Relaxed surfaces of BaCs2Te2O8 (Cm)

Miller indices refer to the conventional cell with roughly a = 10.8 Å, b = 6.2 Å, c = 8.6 Å, beta = 114.7°. A slab's termination, or an adsorbate's site, needn't be the most stable one. Unless it was free, the lattice is the bulk crystal's, which may come from another functional.

A (001) slab (2 Ba, 4 Cs, 16 O and 4 Te atoms), relaxed in r2SCAN with the first 10 atoms held:
26
Lattice="6.2384 0 0 -3.1192 5.4299 0 0 0 30.5534" pbc="T T F"
Te 0 3.568 12.863
O -1.505 4.485 13.336
O 1.505 4.485 13.336
O 0 1.929 13.666
Cs 3.119 1.782 14.552
Cs 3.119 5.393 16.002
O -1.493 2.762 16.994
O 1.493 2.762 16.994
O 0 5.339 17.322
Te 0 3.55 17.687
Cs 0 3.64 8.298
O 1.631 1.019 9.146
O 4.607 1.019 9.146
O 3.119 3.569 9.61
Te 3.119 1.768 9.89
O 0 3.156 11.088
Ba 0 0.231 11.345
O 3.119 1.3 11.652
O 3.119 4.857 18.899
Ba 3.119 1.984 19.207
O 0 3.172 19.468
Te 3.119 5.319 20.662
O 1.502 0.819 21.111
O 4.736 0.819 21.111
O 3.119 3.72 21.542
Cs 0 3.562 22.262

A (11-2) slab (3 Ba, 6 Cs, 24 O and 6 Te atoms), relaxed in r2SCAN with the first 13 atoms held:
39
Lattice="6.2621 0 0 3.1232 11.9088 0 0 0 26.2518" pbc="T T F"
O 5.983 10.927 11.738
O 1.751 2.572 12.163
O 4.718 2.332 12.391
O 6.372 8.175 12.622
Cs 6.332 5.14 13.22
Te 6.312 9.903 13.206
Ba 0.278 0.428 13.34
Te 3.173 2.663 13.304
Cs 3.202 7.449 13.305
O 3.219 4.302 14.103
O 7.863 10.336 14.065
O 4.885 10.129 14.32
O 2.825 1.346 14.513
O 2.402 6.99 8.46
O 7.988 10.419 8.712
O 4.751 10.069 9.007
O 3.168 4.07 9.067
Cs 3.18 0.906 9.562
Te 3.086 5.796 9.647
Cs 6.301 3.407 9.809
Ba 6.605 8.279 9.839
Te 3.175 10.486 9.809
O 4.768 6.248 10.234
O 0.144 0.277 10.5
O 1.876 5.895 11.019
O 2.759 9.316 11.149
O 6.04 2.867 15.102
O 5.021 6.674 15.593
O 0.218 0.276 16.352
O 7.924 6.408 16.375
Te 6.387 2.07 16.707
Cs 3.205 9.222 16.674
Ba 3.51 4.469 16.789
Te 6.243 6.878 16.943
Cs 6.384 11.709 16.944
O 1.691 2.635 17.436
O 6.309 8.628 17.442
O 4.924 2.369 17.743
O 5.588 5.723 18.182

A (11-1) slab (3 Ba, 6 Cs, 24 O and 6 Te atoms), relaxed in r2SCAN with the first 18 atoms held:
39
Lattice="6.2621 0 0 -0.0315 8.5928 0 0 0 30.8829" pbc="T T F"
Cs -0.008 4.391 12.399
O 3.14 3.263 12.857
O 0.031 7.402 13.108
O 5.935 1.681 13.44
Cs 3.123 6.459 13.431
Te 0.002 0.142 14.353
O 1.554 0.182 15.315
O 4.827 4.742 15.294
O 1.532 4.429 15.403
Ba 3.353 2.303 15.48
O 4.806 8.481 15.461
Te -0.013 4.353 16.37
O 5.901 2.655 16.928
Cs 3.146 6.644 17.317
O 0.033 5.516 17.775
O 3.217 1.063 18.026
Cs 0.047 0.119 18.348
O 2.828 3.934 18.358
O 2.985 5.391 8.091
Cs 6.151 4.268 8.517
O 2.274 8.267 8.892
Te 2.922 6.641 9.4
O 4.603 6.748 10.142
O 1.584 2.523 10.44
O 4.637 2.202 10.496
Ba 0.216 0.06 10.663
O 1.691 6.136 10.665
Te 3.067 2.124 11.426
O 2.74 0.45 12.076
Te 3.145 2.387 19.282
O 1.775 7.013 20.147
O 4.714 2.438 20.22
Ba 0.294 4.533 20.197
O 1.666 2.129 20.324
O 4.716 6.468 20.677
Te 3.031 6.559 21.408
O 2.439 4.906 21.901
Cs 0.03 0.353 22.23
O 3.055 7.819 22.708
